Relaxed surfaces of ZnGa4As4S (R3m)

Miller indices refer to the conventional cell with roughly a = 4.0 Å, c = 49.4 Å. A slab's termination, or an adsorbate's site, needn't be the most stable one. Unless it was free, the lattice is the bulk crystal's, which may come from another functional.

A (11-20) slab with O added as an adsorbate (16 As, 16 Ga, 1 O, 4 S and 4 Zn atoms), relaxed in RPBE with the first 20 atoms held:
41
Lattice="7.0541 0 0 2.3514 16.5949 0 0 0 20.049" pbc="T T F"
As 2.322 4.017 5.413
As 7.017 7.377 5.441
As 4.666 10.742 5.43
As 2.307 14.089 5.437
S 4.809 0.915 5.794
Ga 4.465 3.136 6.237
Ga 2.122 6.407 6.165
Ga 6.817 9.766 6.174
Ga 4.455 13.125 6.175
Zn 9.252 16.377 6.272
Ga 1.314 3.289 7.599
Ga 6.016 6.672 7.638
Ga 3.647 10.018 7.611
Ga 8.349 13.359 7.612
Zn 3.598 0.052 7.671
S 1.292 0.915 7.807
As 6.013 4.142 7.845
As 3.639 7.483 7.79
As 8.328 10.826 7.811
As 5.974 14.179 7.811
S 4.861 0.89 9.729
As 2.511 4.115 9.738
As 7.163 7.522 9.725
As 4.793 10.826 9.735
As 2.452 14.141 9.728
Zn 0.094 0 9.85
Ga 2.474 6.662 9.923
Ga 7.175 10.042 9.922
Ga 4.832 13.35 9.939
Ga 4.905 3.276 10.004
Zn 5.818 16.296 11.233
Ga 1.011 2.939 11.303
Ga 3.242 9.813 11.356
Ga 7.983 13.11 11.365
Ga 5.625 6.836 11.508
S 1.368 0.734 11.725
As 3.371 7.457 12.144
As 8.165 10.751 12.124
As 5.854 14.047 12.121
As 5.939 3.679 12.331
O 6.331 5.44 12.495

A (11-20) slab with O added as an adsorbate (16 As, 16 Ga, 1 O, 4 S and 4 Zn atoms), relaxed in RPBE with the first 20 atoms held:
41
Lattice="7.0541 0 0 2.3514 16.5949 0 0 0 20.049" pbc="T T F"
As 2.322 4.017 5.413
As 7.017 7.377 5.441
As 4.666 10.742 5.43
As 2.307 14.089 5.437
S 4.809 0.915 5.794
Ga 4.465 3.136 6.237
Ga 2.122 6.407 6.165
Ga 6.817 9.766 6.174
Ga 4.455 13.125 6.175
Zn 9.252 16.377 6.272
Ga 1.314 3.289 7.599
Ga 6.016 6.672 7.638
Ga 3.647 10.018 7.611
Ga 8.349 13.359 7.612
Zn 3.598 0.052 7.671
S 1.292 0.915 7.807
As 6.013 4.142 7.845
As 3.639 7.483 7.79
As 8.328 10.826 7.811
As 5.974 14.179 7.811
S 4.784 0.97 9.71
As 2.475 4.157 9.698
As 7.171 7.46 9.748
As 4.827 10.809 9.737
As 2.46 14.137 9.768
Zn 0.016 0.011 9.893
Ga 4.838 3.337 9.937
Ga 2.497 6.675 9.911
Ga 7.194 9.978 9.929
Ga 4.88 13.353 9.986
Ga 0.883 3.217 11.296
Ga 3.343 9.687 11.34
Zn 3.299 0.307 11.396
Ga 5.652 6.406 11.375
Ga 8.036 12.929 11.363
S 1.143 0.998 11.781
As 5.813 4.042 12.147
As 3.51 7.337 12.117
As 8.257 10.58 12.116
As 5.906 13.803 12.306
O 6.328 15.537 12.472

A (11-20) slab (16 As, 16 Ga, 4 S and 4 Zn atoms), relaxed in RPBE with the first 20 atoms held:
40
Lattice="7.0541 0 0 2.3514 16.5949 0 0 0 20.049" pbc="T T F"
As 2.322 4.017 5.413
As 7.017 7.377 5.441
As 4.666 10.742 5.43
As 2.307 14.089 5.437
S 4.809 0.915 5.794
Ga 4.465 3.136 6.237
Ga 2.122 6.407 6.165
Ga 6.817 9.766 6.174
Ga 4.455 13.125 6.175
Zn 9.252 16.377 6.272
Ga 1.314 3.289 7.599
Ga 6.016 6.672 7.638
Ga 3.647 10.018 7.611
Ga 8.349 13.359 7.612
Zn 3.598 0.052 7.671
S 1.292 0.915 7.807
As 6.013 4.142 7.845
As 3.639 7.483 7.79
As 8.328 10.826 7.811
As 5.974 14.179 7.811
S 4.821 0.916 9.744
As 2.489 4.14 9.707
As 4.803 10.826 9.741
As 2.447 14.178 9.739
As 7.168 7.481 9.761
Zn 0.069 0.05 9.883
Ga 2.491 6.668 9.915
Ga 7.177 10.016 9.943
Ga 4.823 13.359 9.94
Ga 4.845 3.288 9.956
Ga 0.945 3.133 11.321
Zn 5.729 16.372 11.278
Ga 5.652 6.403 11.388
Ga 3.294 9.762 11.376
Ga 7.988 13.12 11.378
S 1.286 0.912 11.759
As 5.854 4.014 12.143
As 3.494 7.374 12.113
As 8.199 10.738 12.126
As 5.839 14.086 12.116
